Relaxed structures from a DFT study of WO2F adsorbed on W(110)

They can include metastable forms and reference structures, such as a clean host or a free molecule. Learned potentials proposed many of the starting structures, and made any amorphous part.

A slab (FO2W65), relaxed in rev-vdW-DF2 with the first 32 atoms held:
68
Lattice="10.9878 0 0 -3.6626 10.3594 0 0 0 22.5" pbc="T T F"
W 0 0 6
W 2.747 0 6
W 5.494 0 6
W 8.241 0 6
W -0.916 2.59 6
W 1.831 2.59 6
W 4.578 2.59 6
W 7.325 2.59 6
W -1.831 5.18 6
W 0.916 5.18 6
W 3.663 5.18 6
W 6.41 5.18 6
W -2.747 7.769 6
W 0 7.769 6
W 2.747 7.769 6
W 5.494 7.769 6
W 0.916 1.295 8.243
W 3.663 1.295 8.243
W 6.41 1.295 8.243
W 9.156 1.295 8.243
W 0 3.885 8.243
W 2.747 3.885 8.243
W 5.494 3.885 8.243
W 8.241 3.885 8.243
W -0.916 6.475 8.243
W 1.831 6.475 8.243
W 4.578 6.475 8.243
W 7.325 6.475 8.243
W -1.831 9.064 8.243
W 0.916 9.064 8.243
W 3.663 9.064 8.243
W 6.41 9.064 8.243
W 2.747 0.002 10.492
W 8.242 0 10.485
W 10.983 0.005 10.484
W 1.826 2.59 10.483
W 4.567 2.578 10.468
W 7.309 2.602 10.502
W 10.057 2.599 10.492
W -1.833 5.189 10.494
W 0.921 5.179 10.48
W 3.681 5.168 10.496
W 6.423 5.16 10.502
W -2.74 7.793 10.457
W 0.004 7.765 10.492
W 2.751 7.765 10.487
W 5.502 7.765 10.492
W 1.832 10.355 10.49
W 3.65 1.281 12.637
W 6.398 1.282 12.631
W 0.02 3.89 12.642
W 2.729 3.879 12.639
W -0.897 6.486 12.644
W -1.843 9.053 12.64
W 0.906 1.291 12.65
W 9.159 1.277 12.65
W 1.855 6.475 12.656
W 4.585 6.516 12.659
W 7.328 6.482 12.697
W 0.919 9.061 12.657
W 3.665 9.058 12.655
W 6.404 9.067 12.661
W 5.443 3.861 12.786
W 8.316 3.867 12.803
O 8.26 4.017 14.848
O 5.433 4.068 14.79
W 6.883 5.204 14.918
F 6.906 6.504 16.269

A slab (FO2W65), relaxed in rev-vdW-DF2 with the first 32 atoms held:
68
Lattice="10.9878 0 0 -3.6626 10.3594 0 0 0 22.5" pbc="T T F"
W 0 0 6
W 2.747 0 6
W 5.494 0 6
W 8.241 0 6
W -0.916 2.59 6
W 1.831 2.59 6
W 4.578 2.59 6
W 7.325 2.59 6
W -1.831 5.18 6
W 0.916 5.18 6
W 3.663 5.18 6
W 6.41 5.18 6
W -2.747 7.769 6
W 0 7.769 6
W 2.747 7.769 6
W 5.494 7.769 6
W 0.916 1.295 8.243
W 3.663 1.295 8.243
W 6.41 1.295 8.243
W 9.156 1.295 8.243
W 0 3.885 8.243
W 2.747 3.885 8.243
W 5.494 3.885 8.243
W 8.241 3.885 8.243
W -0.916 6.475 8.243
W 1.831 6.475 8.243
W 4.578 6.475 8.243
W 7.325 6.475 8.243
W -1.831 9.064 8.243
W 0.916 9.064 8.243
W 3.663 9.064 8.243
W 6.41 9.064 8.243
W 0.007 0 10.496
W 2.736 0.007 10.487
W 5.49 0.005 10.494
W 8.24 0.002 10.49
W 1.815 2.599 10.501
W 4.566 2.592 10.489
W 7.305 2.577 10.46
W 10.064 2.595 10.505
W -1.821 5.171 10.49
W 0.923 5.175 10.485
W 3.664 5.179 10.487
W 6.408 5.175 10.486
W -2.742 7.771 10.508
W 0.006 7.803 10.46
W 2.75 7.767 10.488
W 5.497 7.766 10.491
W 6.402 1.317 12.634
W -0.813 6.475 12.611
W 1.856 6.481 12.643
W 0.911 9.071 12.63
W 6.333 9.109 12.648
W 0.905 1.252 12.656
W 3.636 1.279 12.653
W 9.143 1.307 12.652
W 2.752 3.891 12.655
W 5.481 3.909 12.656
W 8.219 3.911 12.693
W 4.605 6.492 12.66
W 7.29 6.512 12.723
W -1.868 9.025 12.746
W 3.648 9.073 12.664
W 0.04 3.846 12.854
O -2.216 7.287 14.006
W -1.707 5.207 14.693
O -0.292 4.077 14.862
F 8.213 5.638 16.2

A slab (FO2W65), relaxed in rev-vdW-DF2 with the first 32 atoms held:
68
Lattice="10.9878 0 0 -3.6626 10.3594 0 0 0 22.5" pbc="T T F"
W 0 0 6
W 2.747 0 6
W 5.494 0 6
W 8.241 0 6
W -0.916 2.59 6
W 1.831 2.59 6
W 4.578 2.59 6
W 7.325 2.59 6
W -1.831 5.18 6
W 0.916 5.18 6
W 3.663 5.18 6
W 6.41 5.18 6
W -2.747 7.769 6
W 0 7.769 6
W 2.747 7.769 6
W 5.494 7.769 6
W 0.916 1.295 8.243
W 3.663 1.295 8.243
W 6.41 1.295 8.243
W 9.156 1.295 8.243
W 0 3.885 8.243
W 2.747 3.885 8.243
W 5.494 3.885 8.243
W 8.241 3.885 8.243
W -0.916 6.475 8.243
W 1.831 6.475 8.243
W 4.578 6.475 8.243
W 7.325 6.475 8.243
W -1.831 9.064 8.243
W 0.916 9.064 8.243
W 3.663 9.064 8.243
W 6.41 9.064 8.243
W 1.802 2.556 10.431
W 5.492 0.003 10.479
W 8.234 0.007 10.491
W 4.571 2.595 10.496
W 7.304 2.61 10.501
W 10.058 2.594 10.488
W -1.826 5.181 10.489
W 0.924 5.171 10.498
W 3.682 5.185 10.498
W 6.408 5.186 10.496
W -2.739 7.769 10.493
W 0.018 7.757 10.499
W 2.747 7.763 10.505
W 5.507 7.783 10.474
W -0.91 10.349 10.487
W 7.319 10.354 10.493
W 0.908 1.292 12.626
W 3.659 1.263 12.648
W 2.695 3.809 12.622
W 4.622 6.521 12.647
W 7.325 6.492 12.643
W 3.665 9.133 12.634
W 6.418 9.074 12.65
W 6.395 1.311 12.655
W 9.156 1.306 12.658
W -0.022 3.885 12.659
W 8.248 3.904 12.658
W -0.877 6.473 12.66
W -1.824 9.057 12.658
W 0.933 9.075 12.657
W 1.848 6.502 12.773
W 5.516 3.871 12.858
O 3.241 6.571 14.425
W 3.498 4.732 14.798
O 5.22 4.101 14.855
F 2.422 4.051 16.173

A slab (FO2W65), relaxed in rev-vdW-DF2 with the first 32 atoms held:
68
Lattice="10.9878 0 0 -3.6626 10.3594 0 0 0 22.5" pbc="T T F"
W 0 0 6
W 2.747 0 6
W 5.494 0 6
W 8.241 0 6
W -0.916 2.59 6
W 1.831 2.59 6
W 4.578 2.59 6
W 7.325 2.59 6
W -1.831 5.18 6
W 0.916 5.18 6
W 3.663 5.18 6
W 6.41 5.18 6
W -2.747 7.769 6
W 0 7.769 6
W 2.747 7.769 6
W 5.494 7.769 6
W 0.916 1.295 8.243
W 3.663 1.295 8.243
W 6.41 1.295 8.243
W 9.156 1.295 8.243
W 0 3.885 8.243
W 2.747 3.885 8.243
W 5.494 3.885 8.243
W 8.241 3.885 8.243
W -0.916 6.475 8.243
W 1.831 6.475 8.243
W 4.578 6.475 8.243
W 7.325 6.475 8.243
W -1.831 9.064 8.243
W 0.916 9.064 8.243
W 3.663 9.064 8.243
W 6.41 9.064 8.243
W 1.802 2.556 10.431
W 5.491 0.003 10.479
W 8.234 0.008 10.491
W 4.571 2.596 10.496
W 7.303 2.611 10.501
W 10.057 2.595 10.488
W -1.827 5.182 10.489
W 0.924 5.172 10.498
W 3.682 5.186 10.498
W 6.407 5.187 10.496
W -2.739 7.769 10.493
W 0.017 7.758 10.499
W 2.747 7.764 10.505
W 5.506 7.784 10.474
W -0.91 10.35 10.487
W 7.318 10.355 10.493
W 0.908 1.294 12.626
W 3.659 1.265 12.648
W 2.695 3.81 12.621
W 4.622 6.523 12.647
W 7.325 6.494 12.643
W 3.664 9.135 12.634
W 6.418 9.076 12.65
W 6.395 1.312 12.655
W 9.155 1.307 12.658
W -0.023 3.886 12.66
W 8.247 3.906 12.657
W -0.878 6.475 12.66
W -1.825 9.059 12.658
W 0.932 9.076 12.657
W 1.847 6.504 12.773
W 5.516 3.873 12.858
O 3.241 6.569 14.426
W 3.497 4.731 14.798
O 5.221 4.104 14.855
F 2.424 4.046 16.173

A slab (FO2W65), relaxed in rev-vdW-DF2 with the first 32 atoms held:
68
Lattice="10.9878 0 0 -3.6626 10.3594 0 0 0 22.5" pbc="T T F"
W 0 0 6
W 2.747 0 6
W 5.494 0 6
W 8.241 0 6
W -0.916 2.59 6
W 1.831 2.59 6
W 4.578 2.59 6
W 7.325 2.59 6
W -1.831 5.18 6
W 0.916 5.18 6
W 3.663 5.18 6
W 6.41 5.18 6
W -2.747 7.769 6
W 0 7.769 6
W 2.747 7.769 6
W 5.494 7.769 6
W 0.916 1.295 8.243
W 3.663 1.295 8.243
W 6.41 1.295 8.243
W 9.156 1.295 8.243
W 0 3.885 8.243
W 2.747 3.885 8.243
W 5.494 3.885 8.243
W 8.241 3.885 8.243
W -0.916 6.475 8.243
W 1.831 6.475 8.243
W 4.578 6.475 8.243
W 7.325 6.475 8.243
W -1.831 9.064 8.243
W 0.916 9.064 8.243
W 3.663 9.064 8.243
W 6.41 9.064 8.243
W 0.001 0.014 10.476
W 2.757 0.002 10.49
W 1.831 2.59 10.492
W 4.58 2.579 10.49
W 7.328 2.586 10.479
W 10.068 2.596 10.487
W 0.908 5.181 10.487
W 3.649 5.173 10.476
W 6.381 5.173 10.479
W 9.147 5.186 10.488
W -2.75 7.798 10.479
W 0.005 7.768 10.479
W 2.765 7.751 10.498
W 5.51 7.758 10.509
W 4.601 10.348 10.498
W 1.838 10.354 10.484
W 0.917 1.308 12.643
W 9.161 1.323 12.648
W 2.735 3.878 12.643
W 5.501 3.855 12.622
W 1.806 6.46 12.648
W -1.802 9.067 12.622
W 3.645 9.076 12.619
W 3.666 1.292 12.655
W 6.417 1.293 12.651
W -0.005 3.887 12.66
W 8.244 3.88 12.659
W -0.911 6.473 12.659
W 7.334 6.468 12.686
W 0.919 9.057 12.651
W 4.538 6.442 12.813
W 6.426 9.113 12.812
O 4.661 6.55 14.851
O 6.364 8.961 14.851
W 6.384 7.14 14.959
F 7.473 6.371 16.273
